Relaxed structures: Im-3m Mo(110) on Cmc21 Si2N2O(110)

11 cells of Mo(110) on 3 of Si2N2O(110), with [1-13] along [1-10]; the film is strained by −0.1% and −1.5% in the plane and +0.6% along its normal. The learned potential PET-MAD placed the film on the substrate, for up to three pairs of terminations. DFT then relaxed up to 6 Å on each side of the interface, with the rest of the substrate held and the rest of the film rigid, and the same atoms of each slab alone.

The interface (Mo66N48O24Si48), relaxed in r2SCAN+rVV10:
186
Lattice="0 5.2174 0 -14.5465 0 0 0 0 43.2" pbc="T T F"
N -13.819 2.259 6.558
N -8.97 2.259 6.558
N -4.121 2.259 6.558
Si -12.316 2.621 6.974
Si -7.467 2.621 6.974
Si -2.618 2.621 6.974
O -11.732 4.103 7.084
O -6.883 4.103 7.084
O -2.034 4.103 7.084
N -11.366 1.462 7.716
N -6.517 1.462 7.716
N -1.668 1.462 7.716
Si -14.519 1.683 7.958
Si -9.67 1.683 7.958
Si -4.821 1.683 7.958
Si -12.12 0.007 8.237
Si -7.272 0.007 8.237
Si -2.423 0.007 8.237
N -13.802 0.19 8.525
N -8.953 0.19 8.525
N -4.104 0.19 8.525
O -14.326 2.77 9.192
O -9.477 2.77 9.192
O -4.628 2.77 9.192
Si -9.701 4.314 9.643
Si -4.852 4.314 9.643
Si -0.003 4.314 9.643
N -11.379 4.71 9.701
N -6.53 4.71 9.701
N -1.681 4.71 9.701
N -13.799 4.506 11.182
N -8.95 4.506 11.182
N -4.102 4.506 11.182
Si -12.126 4.879 11.245
Si -7.277 4.879 11.245
Si -2.429 4.879 11.245
O -11.867 1.174 11.776
O -7.019 1.174 11.776
O -2.17 1.174 11.776
N -11.373 3.775 12.336
N -6.524 3.775 12.336
N -1.675 3.775 12.336
Si -9.699 4.005 12.652
Si -4.85 4.005 12.652
Si -0.001 4.005 12.652
Si -12.123 2.328 12.89
Si -7.274 2.328 12.89
Si -2.425 2.328 12.89
N -13.797 2.558 13.206
N -8.948 2.558 13.206
N -4.1 2.558 13.206
O -14.292 5.16 13.767
O -9.443 5.16 13.767
O -4.594 5.16 13.767
Si -9.699 1.455 14.302
Si -4.85 1.455 14.302
Si -0.001 1.455 14.302
N -11.373 1.84 14.367
N -6.524 1.84 14.367
N -1.675 1.84 14.367
N -13.797 1.605 15.844
N -8.948 1.605 15.844
N -4.1 1.605 15.844
Si -12.123 1.991 15.909
Si -7.274 1.991 15.909
Si -2.425 1.991 15.909
O -11.867 3.503 16.444
O -7.019 3.503 16.444
O -2.17 3.503 16.444
N -11.373 0.887 17.005
N -6.524 0.887 17.005
N -1.675 0.887 17.005
Si -9.699 1.118 17.321
Si -4.85 1.118 17.321
Si -0.001 1.118 17.321
Si -12.123 4.658 17.558
Si -7.274 4.658 17.558
Si -2.425 4.658 17.558
N -13.797 4.888 17.874
N -8.948 4.888 17.874
N -4.1 4.888 17.874
O -14.292 2.272 18.435
O -9.443 2.272 18.435
O -4.594 2.272 18.435
Si -9.693 3.779 18.967
Si -4.851 3.788 18.975
Si -0.004 3.785 18.954
N -11.368 4.177 19.027
N -1.679 4.151 19.03
N -6.518 4.2 19.06
N -8.924 3.878 20.493
N -4.097 3.944 20.519
N -13.798 3.95 20.491
Si -12.118 4.331 20.566
Si -7.274 4.332 20.615
Si -2.412 4.275 20.585
O -2.099 0.543 21.142
O -11.779 0.588 21.147
O -7.165 0.641 21.181
N -11.371 3.212 21.63
N -1.677 3.141 21.665
N -6.5 3.218 21.719
Si -14.543 3.305 21.899
Si -4.815 3.385 21.98
Si -9.721 3.558 21.98
Si -12.118 1.779 22.205
Si -2.373 1.677 22.279
N -13.831 1.815 22.316
Si -7.287 1.792 22.342
N -4.077 1.903 22.445
N -8.903 2.254 22.778
O -9.575 4.91 22.835
O -14.201 4.357 23.119
O -4.499 4.497 23.17
Si -14.463 0.732 23.518
Si -4.802 0.861 23.629
Si -9.799 1.068 23.698
N -1.616 1.145 23.739
N -6.504 1.157 23.752
N -11.465 1.565 23.78
Mo -12.537 0.749 25.581
Mo -3.244 1.608 25.623
Mo -11.173 3.007 25.629
Mo -7.228 5.019 25.555
Mo -5.903 2.126 25.678
Mo -8.543 2.616 25.699
Mo -13.812 3.674 25.651
Mo -4.553 4.388 25.675
Mo -0.637 1.301 25.755
Mo -1.931 4.063 25.771
Mo -9.814 0.097 25.912
Mo -2.593 0.254 27.845
Mo -5.231 0.697 27.832
Mo -13.151 2.147 27.839
Mo -7.846 1.167 27.854
Mo -10.538 1.65 27.882
Mo -1.267 2.641 27.882
Mo -3.918 3.077 27.867
Mo -6.55 3.551 27.862
Mo -9.178 3.975 27.915
Mo -11.854 4.51 27.889
Mo -14.464 5.004 27.867
Mo -9.848 0.232 30.121
Mo -12.506 0.706 30.112
Mo -0.598 1.192 30.112
Mo -3.245 1.667 30.108
Mo -5.879 2.133 30.102
Mo -8.532 2.604 30.113
Mo -11.186 3.078 30.114
Mo -13.824 3.558 30.111
Mo -1.92 4.037 30.109
Mo -4.559 4.506 30.106
Mo -7.2 4.972 30.104
Mo -2.578 0.233 32.355
Mo -5.223 0.708 32.355
Mo -7.868 1.182 32.355
Mo -10.512 1.656 32.355
Mo -13.157 2.131 32.355
Mo -1.256 2.605 32.355
Mo -3.9 3.079 32.355
Mo -6.545 3.553 32.355
Mo -9.19 4.028 32.355
Mo -11.835 4.502 32.355
Mo -14.48 4.976 32.355
Mo -9.848 0.231 34.59
Mo -12.493 0.705 34.59
Mo -0.591 1.18 34.59
Mo -3.236 1.654 34.59
Mo -5.88 2.128 34.59
Mo -8.525 2.603 34.59
Mo -11.17 3.077 34.59
Mo -13.815 3.551 34.59
Mo -1.913 4.026 34.59
Mo -4.558 4.5 34.59
Mo -7.203 4.974 34.59
Mo -2.576 0.235 36.741
Mo -5.221 0.709 36.741
Mo -7.866 1.184 36.741
Mo -10.511 1.658 36.741
Mo -13.155 2.132 36.741
Mo -1.254 2.607 36.741
Mo -3.898 3.081 36.741
Mo -6.543 3.555 36.741
Mo -9.188 4.029 36.741
Mo -11.833 4.504 36.741
Mo -14.478 4.978 36.741

The strained slab of Im-3m Mo(110) alone (Mo66), relaxed in r2SCAN+rVV10:
66
Lattice="0 5.2174 0 -14.5465 0 0 0 0 24" pbc="T T F"
Mo -9.828 0.242 6.477
Mo -12.473 0.716 6.477
Mo -0.571 1.191 6.477
Mo -3.216 1.665 6.477
Mo -5.861 2.139 6.477
Mo -8.505 2.614 6.477
Mo -11.15 3.087 6.477
Mo -13.795 3.563 6.477
Mo -1.894 4.037 6.477
Mo -4.538 4.511 6.477
Mo -7.183 4.985 6.477
Mo -2.555 0.243 8.614
Mo -5.2 0.717 8.614
Mo -7.845 1.191 8.614
Mo -10.49 1.666 8.614
Mo -13.134 2.14 8.614
Mo -1.232 2.615 8.614
Mo -3.877 3.089 8.614
Mo -6.522 3.563 8.614
Mo -9.168 4.037 8.614
Mo -11.812 4.512 8.614
Mo -14.457 4.986 8.614
Mo -9.828 0.243 10.863
Mo -12.473 0.718 10.863
Mo -0.572 1.192 10.863
Mo -3.216 1.666 10.863
Mo -5.861 2.14 10.863
Mo -8.506 2.615 10.863
Mo -11.151 3.089 10.863
Mo -13.796 3.564 10.863
Mo -1.894 4.038 10.863
Mo -4.539 4.512 10.863
Mo -7.184 4.986 10.863
Mo -2.556 0.244 13.113
Mo -5.201 0.718 13.113
Mo -7.845 1.192 13.113
Mo -10.49 1.667 13.113
Mo -13.135 2.141 13.113
Mo -1.233 2.615 13.113
Mo -3.878 3.089 13.113
Mo -6.523 3.564 13.113
Mo -9.168 4.038 13.113
Mo -11.813 4.513 13.113
Mo -14.458 4.987 13.113
Mo -9.826 0.241 15.349
Mo -12.47 0.716 15.349
Mo -0.569 1.19 15.349
Mo -3.213 1.664 15.349
Mo -5.858 2.139 15.349
Mo -8.503 2.613 15.349
Mo -11.148 3.087 15.349
Mo -13.793 3.562 15.349
Mo -1.891 4.036 15.349
Mo -4.536 4.51 15.349
Mo -7.181 4.985 15.349
Mo -2.554 0.245 17.499
Mo -5.199 0.72 17.499
Mo -7.843 1.194 17.499
Mo -10.488 1.668 17.499
Mo -13.133 2.143 17.499
Mo -1.231 2.617 17.499
Mo -3.876 3.091 17.499
Mo -6.521 3.566 17.499
Mo -9.166 4.04 17.499
Mo -11.811 4.514 17.499
Mo -14.456 4.989 17.499
